Relaxed structures: Fm-3m TiN(100) on P4/mmm FePd(001)

4 cells of TiN(100) on 5 of FePd(001), with [01-1] along [120]; the film is strained by +0.9% and +0.9% in the plane and −0.1% along its normal. The learned potential PET-MAD placed the film on the substrate, for up to three pairs of terminations. DFT then relaxed up to 6 Å on each side of the interface, with the rest of the substrate held and the rest of the film rigid, and the same atoms of each slab alone.

The interface (20 Fe, 24 N, 20 Pd and 24 Ti atoms), relaxed in r2SCAN+rVV10:
88
Lattice="2.6999 5.3998 0 -5.3998 2.6999 0 0 0 40.32" pbc="T T F"
Pd -1.35 1.35 7.391
Pd -4.05 4.05 7.391
Pd -1.35 4.05 7.391
Pd 1.35 4.05 7.391
Pd -1.35 6.75 7.391
Fe 0 0 9.252
Fe -2.7 2.7 9.252
Fe 0 2.7 9.252
Fe -2.7 5.4 9.252
Fe 0 5.4 9.252
Pd -1.35 1.35 11.113
Pd -4.05 4.05 11.113
Pd -1.35 4.05 11.113
Pd 1.35 4.05 11.113
Pd -1.35 6.75 11.113
Fe 0 0 12.974
Fe -2.7 2.7 12.974
Fe 0 2.7 12.974
Fe -2.7 5.4 12.974
Fe 0 5.4 12.974
Pd -1.35 1.35 14.834
Pd -4.05 4.05 14.834
Pd -1.35 4.05 14.834
Pd 1.35 4.05 14.834
Pd -1.35 6.75 14.834
Fe -2.701 2.707 16.695
Fe 0 2.703 16.681
Fe -2.697 5.395 16.697
Fe 0.005 5.399 16.698
Fe 2.693 5.396 16.697
Pd -1.347 1.376 18.553
Pd -1.323 4.046 18.561
Pd 1.347 4.022 18.563
Pd -4.074 4.053 18.551
Pd -1.35 6.75 18.566
Fe -2.816 2.804 20.383
Fe -2.59 5.298 20.382
Fe 2.603 5.303 20.375
Fe 0.102 5.512 20.38
Fe 0.004 2.687 20.523
N -2.699 4.047 22.357
N 1.35 5.397 22.361
N 0 2.698 22.48
N -1.349 6.745 22.471
Ti -1.987 1.932 22.562
Ti -4.634 3.405 22.559
Ti -0.765 4.688 22.561
Ti -3.412 6.164 22.56
N -2.025 2.022 24.605
Ti 0 2.697 24.603
N -4.724 3.371 24.605
Ti -2.7 4.046 24.606
N -0.674 4.723 24.604
Ti 1.35 5.397 24.607
N -3.374 6.072 24.604
Ti -1.349 6.746 24.59
Ti -2.018 2.01 26.688
N 0.001 2.696 26.713
Ti -4.712 3.377 26.689
N -2.699 4.047 26.711
Ti -0.686 4.715 26.688
N 1.351 5.396 26.712
Ti -3.38 6.083 26.688
N -1.349 6.747 26.714
N -2.023 2.02 28.794
Ti 0 2.697 28.822
N -4.723 3.37 28.794
Ti -2.7 4.047 28.822
N -0.673 4.72 28.794
Ti 1.35 5.397 28.822
N -3.373 6.07 28.794
Ti -1.35 6.747 28.822
Ti -2.024 2.021 30.897
N 0.002 2.695 30.917
Ti -4.724 3.371 30.897
N -2.698 4.045 30.917
Ti -0.675 4.721 30.897
N 1.352 5.395 30.917
Ti -3.374 6.071 30.897
N -1.348 6.745 30.917
Ti 0.002 2.695 32.89
Ti -2.698 4.045 32.89
Ti 1.352 5.395 32.89
Ti -1.348 6.745 32.89
N -2.022 2.022 33.062
N -4.722 3.372 33.062
N -0.672 4.722 33.062
N -3.372 6.072 33.062

The strained slab of Fm-3m TiN(100) alone (24 N and 24 Ti atoms), relaxed in r2SCAN+rVV10:
48
Lattice="2.6999 5.3998 0 -5.3998 2.6999 0 0 0 24" pbc="T T F"
N -0.001 2.701 6.705
N -2.701 4.051 6.704
N 1.349 5.401 6.705
N -1.351 6.751 6.705
Ti -2.026 2.026 6.867
Ti -4.726 3.376 6.867
Ti -0.676 4.726 6.867
Ti -3.376 6.076 6.867
N -2.026 2.026 8.835
N -4.726 3.376 8.835
N -0.676 4.726 8.835
N -3.376 6.076 8.835
Ti -0.001 2.701 8.87
Ti -2.701 4.051 8.87
Ti 1.349 5.401 8.87
Ti -1.351 6.751 8.87
Ti -2.026 2.026 10.924
Ti -4.726 3.376 10.924
Ti -0.676 4.726 10.924
Ti -3.375 6.076 10.924
N -0.001 2.701 10.973
N -2.701 4.051 10.973
N 1.349 5.401 10.973
N -1.351 6.751 10.973
N -2.024 2.025 13.041
N -4.724 3.375 13.041
N -0.674 4.725 13.041
N -3.374 6.075 13.041
Ti -0.002 2.702 13.069
Ti -2.701 4.052 13.069
Ti 1.348 5.402 13.069
Ti -1.351 6.752 13.069
Ti -2.026 2.025 15.144
Ti -4.725 3.375 15.144
Ti -0.676 4.725 15.144
Ti -3.376 6.075 15.144
N 0.001 2.7 15.164
N -2.699 4.05 15.164
N 1.351 5.399 15.164
N -1.349 6.749 15.164
Ti 0.001 2.7 17.136
Ti -2.699 4.05 17.136
Ti 1.351 5.4 17.136
Ti -1.349 6.75 17.136
N -2.023 2.027 17.309
N -4.723 3.377 17.309
N -0.673 4.726 17.309
N -3.373 6.077 17.309
